Relaxed point defects in BiZnO3 (R3)

Each is one defect in a periodic cell, named by the atoms that it adds and removes. Nearby atoms may have rearranged, and its site needn't be the most stable one. Unless it was free, the lattice is the bulk crystal's, which may come from another functional.

One O vacancy (Bi12O35Zn12, charge -4), loosely relaxed in r2SCAN:
59
Lattice="5.5682 -6.4296 -4.7222 -2.7841 8.037 -4.7222 5.5682 6.4296 4.7222" pbc="T T T"
O 4.318 -1.587 -6.494
O 1.652 3.164 -6.496
O 4.732 1.678 -6.386
Bi 5.535 6.164 -5.621
Bi 2.858 1.743 -5.467
Bi -0.035 6.429 -5.375
Bi 2.965 -1.585 -4.675
O 3.56 3.512 -4.533
O 6.062 7.787 -4.275
O 3.918 -3.653 -4.184
O 6.883 1.218 -4.151
Bi 5.79 3.166 -4.201
O 5.904 -1.718 -4.084
O 0.839 5.066 -4.004
O -1.662 6.345 -4.017
O 3.828 0.586 -3.906
O 1.344 1.53 -3.916
O 0.738 7.837 -3.888
O 6.568 5.237 -3.816
O 3.92 6.231 -3.843
O 6.701 -4.227 -3.749
Zn 5.56 9.494 -3.251
Zn 5.634 0.009 -3.21
Zn 2.716 4.783 -3.189
Zn 8.408 4.855 -3.163
Zn 0.018 9.539 -3.065
Zn 5.279 -3.247 -2.708
Zn 8.392 1.474 -2.678
Zn 5.603 6.413 -2.432
Zn 2.88 1.533 -2.328
Zn -0.063 6.377 -2.343
Zn 2.738 11.299 -2.3
O 7.234 -0.04 -1.83
O 4.925 8.2 -1.806
O 4.568 -1.546 -1.741
O 4.869 1.637 -1.722
O 2.327 3.341 -1.75
O 1.825 5.992 -1.67
O 1.791 0.002 -1.606
O 7.462 3.403 -1.566
O 4.597 4.812 -1.556
O 7.577 6.406 -1.555
O 4.676 11.164 -1.614
O 1.099 10.09 -1.433
Bi 2.692 7.997 -1.128
Bi 0.106 3.165 -0.99
Bi 5.609 3.266 -0.589
Bi 5.713 -0.053 -0.079
Bi 10.964 0.07 -0.066
Bi 2.708 4.832 0.018
Bi 5.406 9.521 -0.044
O 3.844 6.806 0.356
O 3.197 9.512 0.655
O 4.07 3.029 0.844
O 6.309 4.731 0.814
O 6.472 1.893 0.884
Zn 5.572 6.468 1.426
O 4.681 7.678 2.795
O 4.805 4.994 3.133

One interstitial Bi atom (Bi13O36Zn12, charge +1), relaxed in r2SCAN:
61
Lattice="5.5682 -6.4296 -4.7222 -2.7841 8.037 -4.7222 5.5682 6.4296 4.7222" pbc="T T T"
O 1.532 2.809 -6.772
O 4.298 -1.464 -6.576
O 5.106 4.677 -6.598
O 4.566 1.786 -6.457
Bi 2.704 1.621 -5.455
Bi 5.638 6.366 -5.507
Bi -0.228 6.534 -5.464
Zn 2.389 5.153 -5.067
Bi 5.595 3.152 -4.764
Bi 3.008 -1.596 -4.735
O 3.2 3.467 -4.516
O 4.13 -3.728 -4.409
O 5.872 -1.614 -4.194
O 3.877 6.068 -4.205
O 0.727 5.142 -4.089
O -1.805 6.312 -4.127
O 6.822 1.37 -3.964
O 1.14 1.565 -3.971
O 6.521 5.095 -4.015
O 6.085 7.747 -4.016
O 0.569 7.846 -3.959
O 3.73 0.594 -3.892
Zn 5.584 9.584 -3.416
Zn 5.57 0.078 -3.153
Zn 8.348 4.782 -3.246
Zn 0.161 9.606 -3.234
Bi 5.611 -3.321 -2.886
Zn 3.131 4.799 -2.786
Zn 8.304 1.534 -2.463
Zn -0.088 6.494 -2.426
Zn 5.725 6.484 -2.387
Zn 2.893 1.528 -2.288
O 4.507 8.095 -1.88
O 4.774 11.27 -1.862
O 7.213 -0.165 -1.69
O 1.624 0.086 -1.696
O 2.428 3.35 -1.722
O 7.581 3.392 -1.698
O 1.89 6.153 -1.718
O 1.67 9.443 -1.674
O 4.5 -1.32 -1.579
O 4.912 1.53 -1.63
O 4.707 4.927 -1.645
Bi 0.054 3.19 -1.51
O 7.529 6.277 -1.542
Bi 5.709 3.335 -0.754
Bi 2.734 7.834 -0.782
Bi 5.4 9.599 -0.274
Bi 11.013 0.174 -0.046
Bi 5.593 0.131 0.086
Bi 2.659 4.582 0.172
O 1.306 2.179 0.417
O 3.722 6.572 0.562
O 6.637 2.019 0.666
O 4.207 3.002 0.744
O 6.339 4.756 0.698
O 3.396 9.402 0.654
Zn 5.551 6.441 1.417
Zn 5.629 3.296 2.249
O 4.624 7.661 2.828
O 4.746 4.971 3.064

One interstitial Bi atom (Bi13O36Zn12, charge +3), loosely relaxed in r2SCAN:
61
Lattice="5.5682 -6.4296 -4.7222 -2.7841 8.037 -4.7222 5.5682 6.4296 4.7222" pbc="T T T"
Bi 3.216 4.823 -6.667
O 1.46 3.042 -6.586
O 4.592 -1.595 -6.473
O 4.67 1.82 -6.469
O 5.378 4.69 -6.52
Bi 2.782 1.657 -5.524
Bi 5.834 6.42 -5.417
Bi -0.159 6.572 -5.218
Bi 2.885 -1.484 -4.808
Bi 5.559 -6.154 -4.614
Bi 5.689 3.137 -4.633
O 3.26 3.5 -4.607
Bi 0.07 3.201 -4.527
O 3.888 6.036 -4.526
O 3.954 -3.793 -4.335
O 3.791 0.564 -4.013
O 1.338 1.392 -3.968
O 6.087 -1.706 -3.913
O 6.945 1.374 -3.931
O 6.587 5.042 -3.95
O 0.912 5.25 -3.945
O 0.768 7.922 -3.881
O -1.711 6.437 -3.849
O 6.27 7.573 -3.762
Zn 5.581 0.115 -3.384
Zn 8.436 4.809 -3.251
Zn 5.332 9.099 -3.229
Zn 0.244 9.645 -3.197
Zn 2.789 4.893 -3.144
Zn 3.371 -3.17 -2.681
Zn 2.788 1.556 -2.37
Zn 8.504 1.618 -2.373
Zn 5.706 6.267 -2.257
Zn 0.097 6.512 -2.283
O 4.183 -1.498 -1.908
O 4.84 1.577 -1.795
O 1.998 3.395 -1.79
O 7.556 3.424 -1.685
O 4.506 4.768 -1.701
O 7.537 -0.06 -1.637
O 2.051 6.273 -1.639
O 7.632 6.27 -1.634
O 4.726 8.033 -1.648
O 1.777 9.528 -1.576
O 1.677 0.106 -1.508
O 4.65 11.247 -1.519
Bi 5.689 3.246 -0.756
Bi 0.105 3.297 -0.79
Bi 2.889 7.982 -0.697
Bi 5.621 0.02 -0.193
Bi 2.887 4.819 0.093
O 4.207 3.039 0.73
O 6.346 4.707 0.677
O 3.884 6.706 0.717
O 6.542 1.838 0.752
O 1.187 2.149 0.771
O 3.482 9.473 0.765
Zn 5.679 6.413 1.587
Zn 5.573 3.21 2.342
O 4.947 8.033 2.878
O 4.895 5.047 3.096

One interstitial Bi atom (Bi13O36Zn12, charge +5), loosely relaxed in r2SCAN:
61
Lattice="5.5682 -6.4296 -4.7222 -2.7841 8.037 -4.7222 5.5682 6.4296 4.7222" pbc="T T T"
Bi 2.886 1.797 -9.277
O 4.339 -1.742 -6.599
O 4.671 1.824 -6.388
O 1.576 2.954 -6.422
O 5.242 4.663 -6.328
Bi 2.804 1.493 -5.479
Bi 3.068 4.731 -5.507
Bi -0.036 6.474 -5.533
Bi 5.893 6.459 -5.397
Bi 5.896 3.162 -4.547
O 5.888 -1.57 -4.364
O 3.671 -3.387 -4.282
O 1.262 5.213 -4.275
O 3.578 0.023 -4.131
O 3.448 3.123 -4.141
O 4.077 6.036 -4.101
O 0.698 8.022 -4.057
O 6.437 -4.164 -3.975
O 6.885 1.19 -3.958
O 1.29 1.403 -3.985
O 6.727 5.185 -3.949
O -1.363 6.312 -3.919
O 6.187 7.935 -3.949
Zn 8.577 4.829 -3.497
Zn 5.391 0.11 -3.316
Zn 5.43 9.635 -3.18
Zn 5.048 -2.81 -3.104
Zn 0.072 9.712 -3.12
Zn 2.87 4.884 -2.634
Zn 8.416 1.572 -2.464
Zn 2.747 1.562 -2.374
Zn 5.652 6.43 -2.383
Zn 0.059 6.652 -2.441
Zn 2.814 11.158 -2.333
O 7.581 -0.397 -2.003
O 4.54 -1.283 -1.909
O 2.031 3.32 -1.772
O 7.592 6.237 -1.751
O 4.725 1.51 -1.732
O 7.342 3.283 -1.71
O 1.888 6.311 -1.718
O 4.73 8.187 -1.69
O 4.78 11.117 -1.662
O 1.669 0.06 -1.597
O 4.577 4.89 -1.649
O 1.752 9.485 -1.608
Bi 0.119 3.258 -1.049
Bi 2.862 7.895 -0.776
Bi 5.446 3.275 -0.701
Bi 8.293 4.718 -0.385
Bi 5.556 0.072 -0.038
Bi 5.572 9.572 0.016
O 6.477 4.714 0.635
Bi 2.612 4.964 0.667
O 3.921 6.72 0.687
O 3.35 9.384 0.717
O 6.389 1.941 0.757
O 4.045 3.171 0.874
Zn 5.709 6.372 1.591
O 4.964 4.992 3.084
O 4.809 7.885 3.056

One interstitial Bi atom (Bi13O36Zn12, charge -1), loosely relaxed in r2SCAN:
61
Lattice="5.5682 -6.4296 -4.7222 -2.7841 8.037 -4.7222 5.5682 6.4296 4.7222" pbc="T T T"
O 1.706 2.656 -6.969
O 4.331 -1.6 -6.56
O 4.926 4.286 -6.589
O 4.628 1.576 -6.282
Bi 5.697 6.361 -5.872
Bi 2.719 1.542 -5.433
Bi -0.246 6.619 -5.431
Zn 2.369 5.197 -5.064
Bi 3.06 -1.643 -4.725
Bi 5.536 3.219 -4.747
O 3.059 3.442 -4.564
Bi 2.869 8.15 -4.579
O 4.075 -3.751 -4.444
O 6.631 5.095 -4.196
O 3.886 6.036 -4.238
O 5.776 -1.523 -4.106
O 6.031 7.688 -4.147
O 1.043 1.508 -4.009
O 0.707 5.194 -4.043
O -1.748 6.321 -3.995
O 6.908 1.452 -3.945
O 0.538 7.909 -3.921
O 3.698 0.634 -3.774
Zn 5.582 9.483 -3.485
Zn 0.184 9.656 -3.271
Zn 8.361 4.744 -3.245
Zn 5.552 0.186 -3.091
Bi 5.57 -3.356 -2.883
Zn 3.136 4.896 -2.794
Zn 5.802 6.4 -2.618
Zn -0.073 6.425 -2.396
Zn 8.135 1.591 -2.285
Zn 2.91 1.613 -2.211
O 4.829 4.864 -1.867
O 4.566 8.121 -1.908
O 4.877 11.365 -1.877
O 2.357 3.449 -1.79
O 7.548 3.415 -1.65
O 1.907 6.214 -1.676
O 6.962 0.113 -1.617
O 1.65 0.207 -1.647
Bi -0.028 2.979 -1.624
O 7.571 6.23 -1.601
O 1.772 9.489 -1.61
O 4.488 -1.262 -1.487
O 4.798 1.649 -1.496
Bi 5.652 3.399 -0.68
Bi 2.822 7.884 -0.724
Bi 5.538 9.638 -0.354
Bi 10.955 0.059 0.029
Bi 2.445 4.636 0.105
O 1.222 2.281 0.315
O 3.776 6.444 0.448
O 6.408 4.809 0.647
O 3.628 9.421 0.674
O 6.615 2.08 0.755
O 4.149 3.168 0.838
Zn 5.517 6.354 1.496
Zn 5.676 3.196 2.344
O 4.432 7.523 2.854
O 5.101 4.96 3.109

One interstitial Zn atom (Bi12O36Zn13, charge +2), loosely relaxed in r2SCAN:
61
Lattice="5.5682 -6.4296 -4.7222 -2.7841 8.037 -4.7222 5.5682 6.4296 4.7222" pbc="T T T"
O 4.462 -1.706 -6.446
O 4.657 1.782 -6.398
O 4.803 4.699 -6.391
O 1.696 3.263 -6.274
Bi -0.023 6.356 -5.476
Bi 5.576 6.423 -5.45
Bi 2.781 1.646 -5.43
Bi 2.754 -1.543 -4.679
Bi 5.589 3.174 -4.692
Bi -2.72 7.975 -4.65
Bi 2.677 7.987 -4.679
Bi -0.051 3.181 -4.436
O 6.764 1.231 -4.188
O 3.839 -3.541 -4.081
O 6.145 8.053 -4.103
O 3.721 0.363 -3.981
O 3.442 3.074 -3.966
O 0.975 5.145 -4.012
O -1.566 6.15 -3.98
O 4.016 6.243 -3.993
O 0.506 7.863 -4.018
O 6.477 -4.469 -3.938
O 6.074 -1.795 -3.941
O 1.227 1.381 -3.945
O 6.523 5.243 -3.933
Zn 5.514 -0.012 -3.195
Zn 2.806 4.813 -3.206
Zn 8.336 4.807 -3.188
Zn -0.023 9.63 -3.191
Zn 8.305 1.544 -2.87
Zn 5.622 9.651 -2.737
Zn 5.648 -3.206 -2.355
Zn 2.754 1.57 -2.401
Zn -0.033 6.415 -2.445
Zn 5.556 6.36 -2.391
O 1.992 6.264 -1.805
O 1.695 9.555 -1.836
O 4.653 -1.476 -1.693
O 1.648 -0.118 -1.697
O 7.309 0.015 -1.681
O 4.737 1.454 -1.703
O 7.441 3.243 -1.705
O 1.842 3.337 -1.681
O 4.437 4.744 -1.686
O 7.536 6.35 -1.671
O 4.773 8.155 -1.67
O 4.674 11.07 -1.625
Bi 2.802 8.003 -0.935
Bi 5.516 3.187 -0.759
Bi -0.029 3.201 -0.706
Zn 8.294 1.61 -0.485
Bi 2.751 4.823 0.03
O 6.602 1.904 0.632
O 3.812 6.792 0.585
O 3.223 9.502 0.587
O 3.97 2.989 0.702
O 6.15 4.625 0.721
Zn 5.558 6.378 1.529
Zn 5.53 3.232 2.29
O 4.661 4.984 3.021
O 4.639 7.952 3.024

One interstitial Zn atom (Bi12O36Zn13, charge +4), loosely relaxed in r2SCAN:
61
Lattice="5.5682 -6.4296 -4.7222 -2.7841 8.037 -4.7222 5.5682 6.4296 4.7222" pbc="T T T"
O 1.774 3.267 -6.556
O 4.29 -1.356 -6.543
O 4.641 4.708 -6.486
O 4.698 1.843 -6.382
Bi 2.784 1.651 -5.499
Bi 5.575 6.385 -5.524
Bi -0.014 6.484 -5.496
Zn 2.755 4.909 -5.444
Bi 2.867 -1.535 -4.691
Bi 5.619 3.157 -4.642
O 4.076 -3.458 -4.351
O 3.352 3.312 -4.256
O 6.316 -1.818 -4.159
O 1.021 5.103 -4.173
O 3.908 6.156 -4.151
O -1.765 6.412 -4.158
O 6.368 7.931 -4.101
O 3.81 0.504 -3.953
O 6.814 1.326 -3.988
O 1.227 1.534 -3.969
O 6.469 5.219 -3.944
O 0.602 7.819 -3.937
Zn 5.646 9.728 -3.403
Zn 5.626 -0.09 -3.187
Zn 8.318 4.895 -3.184
Zn -0.049 9.581 -3.178
Zn 5.637 -3.439 -3.121
Zn 2.844 4.826 -2.963
Zn 2.851 1.573 -2.42
Zn 8.232 1.575 -2.404
Zn 5.618 6.425 -2.405
Zn -0.053 6.55 -2.363
O 1.673 -0.042 -1.759
O 4.617 8.116 -1.826
O 4.799 11.22 -1.785
O 4.697 -1.454 -1.716
O 2.231 3.377 -1.68
O 7.483 3.423 -1.709
O 1.931 6.202 -1.669
O 1.686 9.559 -1.695
O 7.235 -0.062 -1.639
O 4.802 1.551 -1.626
O 4.481 4.863 -1.62
O 7.464 6.376 -1.6
Bi -0.093 3.207 -1.377
Bi 5.62 3.288 -0.751
Bi 2.766 7.961 -0.772
Bi 5.502 9.631 -0.194
Bi 2.742 4.703 -0.078
Bi 5.582 0.094 0.066
O 0.988 1.676 0.435
O 3.649 6.483 0.596
O 6.201 4.697 0.714
O 6.53 2.026 0.757
O 3.885 3.122 0.761
O 3.429 9.387 0.754
Zn 5.567 6.456 1.312
Zn 5.625 3.196 2.303
O 4.636 7.57 2.833
O 4.711 4.859 3.053
Bi 5.52 6.429 4.426

One interstitial Zn atom (Bi12O36Zn13, charge -2), relaxed in r2SCAN:
61
Lattice="5.5682 -6.4296 -4.7222 -2.7841 8.037 -4.7222 5.5682 6.4296 4.7222" pbc="T T T"
O 4.275 -1.521 -6.554
O 4.512 4.835 -6.557
O 1.868 3.284 -6.502
O 4.708 1.787 -6.334
Bi 5.546 6.351 -5.519
Bi -0.034 6.465 -5.451
Bi 2.798 1.674 -5.411
Zn 2.735 4.873 -5.371
Bi 2.998 -1.72 -4.729
Bi 5.802 3.092 -4.556
O 3.975 -3.742 -4.324
O 5.851 -1.809 -4.219
O 6.833 1.165 -4.156
O 3.441 3.324 -4.216
O 1.062 5.089 -4.244
O 3.826 6.12 -4.157
O 5.976 7.862 -4.125
O 6.542 5.238 -3.97
O -1.561 6.302 -4.029
O 0.715 7.876 -3.953
O 3.743 0.487 -3.901
O 1.24 1.561 -3.938
Zn 5.557 -0.067 -3.255
Zn 8.365 4.85 -3.221
Zn 0.018 9.648 -3.165
Zn 5.521 9.643 -3.238
Zn 5.532 -3.433 -3.091
Zn 2.931 4.761 -2.824
Zn 8.393 1.461 -2.722
Zn -0.117 6.471 -2.359
Zn 5.747 6.526 -2.412
Zn 2.883 1.524 -2.323
O 7.282 -0.158 -1.884
O 5 8.32 -1.771
O 4.616 -1.424 -1.748
O 1.7 -0.029 -1.677
O 4.897 1.605 -1.721
O 7.444 3.439 -1.671
O 4.633 4.977 -1.714
O 1.726 5.894 -1.665
O 1.393 9.839 -1.667
O 4.713 11.189 -1.703
O 2.408 3.294 -1.582
O 7.59 6.424 -1.643
Bi 0.136 3.176 -1.315
Bi 2.743 7.87 -1.161
Bi 5.564 3.391 -0.72
Bi 5.622 0.132 -0.081
Bi 11.021 0.098 -0.078
Bi 5.32 9.605 -0.028
Bi 2.567 4.808 0.221
O 3.814 6.755 0.403
O 1.149 1.926 0.458
O 3.155 9.47 0.614
O 4.041 3.085 0.715
O 6.296 4.768 0.719
O 6.476 2.04 0.775
Zn 5.563 6.454 1.378
Zn 5.511 3.219 2.309
O 4.685 7.612 2.815
O 4.642 4.904 3.006

One interstitial Zn atom (Bi12O36Zn13, charge -4), relaxed in r2SCAN:
61
Lattice="5.5682 -6.4296 -4.7222 -2.7841 8.037 -4.7222 5.5682 6.4296 4.7222" pbc="T T T"
O 4.331 -1.495 -6.488
O 1.606 3.646 -6.451
O 4.507 4.805 -6.453
O 5.005 1.749 -6.268
Bi 2.791 1.618 -5.678
Bi 5.561 6.314 -5.448
Bi -0.086 6.483 -5.383
Zn 2.689 4.883 -5.277
Bi 2.961 -1.625 -4.673
Bi 5.72 3.014 -4.536
O 4.077 -3.837 -4.418
O 3.351 3.269 -4.201
O 5.884 -1.796 -4.145
O 6.884 1.174 -4.053
O 0.992 5.194 -4.06
O 3.818 6.106 -4.079
O 3.762 0.447 -3.997
O 6.031 7.81 -4.022
O 1.265 1.464 -3.944
O 6.522 5.185 -3.936
O -1.63 6.386 -3.945
O 0.726 7.892 -3.945
Zn 5.549 -0.058 -3.21
Zn 8.37 4.826 -3.162
Zn 5.608 9.649 -3.167
Zn 5.525 -3.397 -3.033
Zn 0.057 9.601 -3.043
Zn 2.962 4.683 -2.764
Zn 8.351 1.501 -2.601
Zn 2.839 1.555 -2.496
Zn 0.025 6.426 -2.329
Zn 5.747 6.406 -2.331
O 7.286 -0.196 -1.787
O 1.704 -0.03 -1.682
O 4.893 1.538 -1.726
O 7.473 3.216 -1.683
O 4.647 4.852 -1.658
O 5.066 8.23 -1.69
O 4.598 -1.374 -1.643
O 1.845 5.872 -1.564
O 1.455 9.912 -1.551
O 4.636 11.229 -1.6
O 2.4 3.233 -1.523
O 7.503 5.973 -1.517
Bi 0.059 3.187 -1.259
Bi 2.795 7.899 -1.049
Bi 5.633 3.287 -0.684
Bi 11.004 0.171 -0.102
Bi 5.615 0.094 -0.029
Bi 5.484 9.578 0.008
Bi 2.608 4.719 0.259
O 3.81 6.661 0.418
O 1.18 1.895 0.621
O 4.109 2.973 0.741
O 3.299 9.453 0.683
O 6.577 2 0.844
O 6.283 4.708 0.777
Zn 5.563 6.449 1.348
Zn 5.527 3.223 2.367
O 4.67 7.621 2.765
O 4.608 4.913 3.017

One interstitial O atom (Bi12O37Zn12, charge +2), loosely relaxed in r2SCAN:
61
Lattice="5.5682 -6.4296 -4.7222 -2.7841 8.037 -4.7222 5.5682 6.4296 4.7222" pbc="T T T"
Bi 2.786 1.684 -9.31
O 1.771 2.626 -6.782
O 4.839 4.687 -6.477
O 4.482 -1.649 -6.39
O 4.722 1.737 -6.369
O 1.873 3.884 -6.041
Bi 5.556 6.45 -5.498
Bi 2.842 1.363 -5.397
Bi -0.021 6.453 -5.433
Bi 5.537 3.232 -4.955
Bi 0.008 3.289 -4.644
Bi 2.776 8.054 -4.631
O 6.622 1.647 -4.051
O 3.639 3.031 -4.073
O 6.432 4.94 -4.082
O 3.957 6.156 -4.099
O 4.071 -3.564 -4.025
O 6.151 -1.664 -4.001
O -1.609 6.257 -3.961
O 6.111 7.761 -3.952
O 0.603 7.916 -3.97
O 3.745 0.248 -3.878
O 1.302 1.482 -3.936
O 0.945 5.228 -3.891
Zn 0.079 9.715 -3.389
Zn 5.504 9.592 -3.25
Zn 2.827 4.753 -3.239
Zn 5.585 0.115 -3.122
Zn 8.314 4.834 -3.139
Zn 5.651 -2.975 -2.535
Zn 8.423 1.657 -2.367
Zn 0.048 6.417 -2.407
Zn 5.509 6.449 -2.4
Zn 2.79 1.558 -2.328
O 1.967 3.43 -1.77
O 7.255 0.003 -1.723
O 7.505 3.35 -1.656
O 4.462 4.838 -1.699
O 7.512 6.155 -1.69
O 4.652 8.249 -1.712
O 1.64 9.635 -1.699
O 4.744 11.181 -1.682
O 4.657 -1.297 -1.624
O 1.65 -0.022 -1.613
O 4.739 1.516 -1.632
O 1.99 6.411 -1.631
Bi 0.062 3.248 -0.797
Bi 5.573 3.267 -0.778
Bi 2.797 8.121 -0.724
Bi 2.802 4.901 0.026
Bi 8.365 4.651 0.133
O 1.074 2.061 0.642
O 6.539 2.06 0.728
O 4.055 3.096 0.724
O 6.144 4.771 0.705
O 3.395 9.561 0.74
O 3.681 6.869 0.78
Zn 5.584 6.497 1.59
Zn 5.597 3.333 2.256
O 4.826 7.951 2.993
O 4.677 5.026 3.081

One interstitial O atom (Bi12O37Zn12, charge +4), loosely relaxed in r2SCAN:
61
Lattice="5.5682 -6.4296 -4.7222 -2.7841 8.037 -4.7222 5.5682 6.4296 4.7222" pbc="T T T"
Bi 2.854 1.753 -9.25
O 3.663 2.663 -7.315
Zn 2.783 4.659 -7.043
O 4.422 -1.623 -6.358
O 4.78 4.802 -6.367
O 1.474 3.166 -6.225
O 5.09 1.232 -5.705
Bi 2.921 1.652 -5.518
Bi -0.09 6.348 -5.495
Bi 5.59 6.523 -5.408
Bi 5.604 3.31 -4.857
Bi 2.791 -1.576 -4.488
O 6.356 -1.651 -4.154
O 3.579 3.218 -4.169
O 3.768 6.432 -4.105
O 0.798 7.856 -4.076
O 0.789 4.983 -4.018
O 4.304 -3.626 -3.919
Zn 5.52 0.194 -3.898
O 1.094 1.587 -3.901
O 6.874 1.731 -3.855
O 6.455 5.072 -3.932
O -1.539 6.329 -3.889
O 3.523 0.448 -3.791
O 6.155 7.788 -3.785
Zn 2.761 4.875 -3.372
Zn -0.012 9.67 -3.376
Zn 5.52 9.613 -3.234
Zn 8.366 4.87 -3.047
Zn 0 6.348 -2.414
Zn 8.291 1.669 -2.316
Zn 5.665 6.466 -2.269
Zn 2.606 1.552 -2.192
O 1.966 3.668 -1.908
O 1.624 -0.253 -1.809
O 4.634 -1.555 -1.665
O 4.507 4.877 -1.676
O 1.991 6.323 -1.71
O 1.627 9.663 -1.726
O 4.686 11.009 -1.681
O 7.251 0.034 -1.623
O 4.679 1.557 -1.632
O 7.519 3.434 -1.589
O 4.695 8.185 -1.575
O 7.583 6.264 -1.499
Bi -0.001 3.198 -0.884
Bi 2.746 8.065 -0.782
Bi 5.588 3.269 -0.747
Bi 5.498 -0.005 -0.32
O 1.529 1.864 -0.24
Bi 2.773 4.825 -0.225
Bi 5.54 9.562 -0.046
O 6.364 1.742 0.668
O 3.88 3.222 0.675
O 3.58 6.594 0.664
O 3.559 9.568 0.673
O 6.167 4.637 0.785
Zn 5.445 6.425 1.649
Zn 5.484 3.304 2.353
O 4.636 7.947 2.902
O 4.646 4.992 3.067

One interstitial O atom (Bi12O37Zn12, charge -2), loosely relaxed in r2SCAN:
61
Lattice="5.5682 -6.4296 -4.7222 -2.7841 8.037 -4.7222 5.5682 6.4296 4.7222" pbc="T T T"
O 4.764 4.676 -6.496
O 4.536 -1.691 -6.287
O 4.757 1.856 -6.254
O 2.025 3.731 -5.672
Bi 5.511 6.438 -5.617
Bi 2.768 1.652 -5.496
Bi -0.072 6.569 -5.351
Bi -0.027 3.311 -4.565
Bi 5.619 3.316 -4.604
Bi 8.108 8.004 -4.507
Bi 2.871 -1.61 -4.436
O 1.229 1.423 -4.067
O 6.713 1.483 -4.056
O 3.993 6.112 -4.141
O 6.195 -1.84 -3.98
O 3.79 0.338 -3.979
O 6.704 5.663 -3.964
O 0.694 8.038 -4.004
O 4.134 -3.643 -3.856
Zn 2.719 4.67 -3.869
O 3.606 2.91 -3.787
O 0.851 5.298 -3.828
O -1.548 6.397 -3.762
Zn 5.596 -0.005 -3.277
Zn 5.535 9.558 -3.168
Zn 0.033 9.739 -3.181
Zn 8.398 4.881 -2.981
O 7.13 8.171 -2.529
Zn 5.513 -3.119 -2.388
Zn 2.867 1.611 -2.37
Zn 8.33 1.519 -2.341
Zn 0.017 6.468 -2.28
Zn 5.781 6.481 -2.326
O 7.097 -0.174 -1.98
O 1.757 -0.006 -1.772
O 1.863 3.356 -1.741
O 4.672 4.877 -1.684
O 1.962 6.528 -1.719
O 4.677 8.28 -1.718
O 1.687 9.712 -1.708
O 4.584 -1.379 -1.618
O 4.837 1.539 -1.604
O 7.509 3.265 -1.63
O 4.736 11.238 -1.535
O 7.741 6.021 -1.386
Bi 0.031 3.116 -0.703
Bi 5.635 3.292 -0.687
Bi 2.787 8.176 -0.743
Bi 2.804 4.901 -0.202
Bi 5.62 0.044 -0.005
O 8.606 0.274 0.004
O 3.949 3.117 0.624
O 1.025 1.794 0.671
O 3.726 6.886 0.692
O 3.282 9.663 0.712
O 6.213 4.769 0.774
O 6.477 2.074 0.876
Zn 5.567 6.497 1.599
Zn 5.591 3.3 2.334
O 4.784 8.034 2.833
O 4.591 4.977 2.851

One interstitial O atom (Bi12O37Zn12, charge -4), loosely relaxed in r2SCAN:
61
Lattice="5.5682 -6.4296 -4.7222 -2.7841 8.037 -4.7222 5.5682 6.4296 4.7222" pbc="T T T"
Bi 2.796 1.713 -9.297
Zn 2.671 4.811 -7.005
O 5.018 1.939 -6.365
O 1.383 3.384 -6.355
O 4.405 -1.564 -6.286
Bi 2.788 1.555 -5.778
O 4.24 4.686 -5.792
Bi 5.604 6.349 -5.563
Bi -0.05 6.43 -5.453
Bi 5.558 -3.103 -5.378
Bi 0.207 3.115 -4.465
Bi 5.333 3.178 -4.493
O 6.631 5.08 -4.276
O 3.812 0.321 -4.193
O 6.345 -1.59 -4.053
O 1.199 1.135 -4.132
O 3.988 -3.299 -3.972
O 6.876 1.426 -4.033
O 3.114 3.005 -3.969
O 0.999 5.259 -3.995
O 0.539 7.907 -4.035
O -1.589 6.258 -3.9
O 4.054 6.442 -3.86
O 6.26 7.881 -3.949
O 6.553 -4.222 -3.812
Zn 5.603 0.029 -3.317
Zn 8.342 4.792 -3.174
Zn 2.838 4.918 -3.21
Zn 0.105 9.736 -3.116
Zn 5.531 9.693 -3.074
Zn 2.795 1.589 -2.538
Zn 8.404 1.576 -2.448
Zn 5.565 6.45 -2.432
Zn 0.08 6.556 -2.413
O 4.965 1.433 -2.059
O 4.638 4.622 -2.034
O 1.638 3.367 -1.899
O 1.891 9.64 -1.856
O 1.794 0.002 -1.757
O 7.397 5.974 -1.759
O 2.044 6.413 -1.782
O 4.61 -1.437 -1.741
O 7.324 -0.07 -1.659
O 7.536 3.266 -1.704
O 4.611 11.292 -1.742
O 4.757 8.2 -1.576
Bi 5.601 3.11 -0.892
Bi 2.803 8.103 -0.761
O 3.761 2.538 -0.075
Bi 5.565 -0.003 -0.019
Bi 2.955 4.718 0.092
Bi 8.221 4.91 0.081
O 6.601 1.914 0.639
O 5.742 4.564 0.679
O 3.464 9.538 0.711
O 3.739 6.781 0.793
Zn 5.545 6.426 1.629
O 3.329 3.774 2.053
Zn 5.472 3.375 2.37
O 4.758 8.018 3.122
O 4.899 5.293 3.235
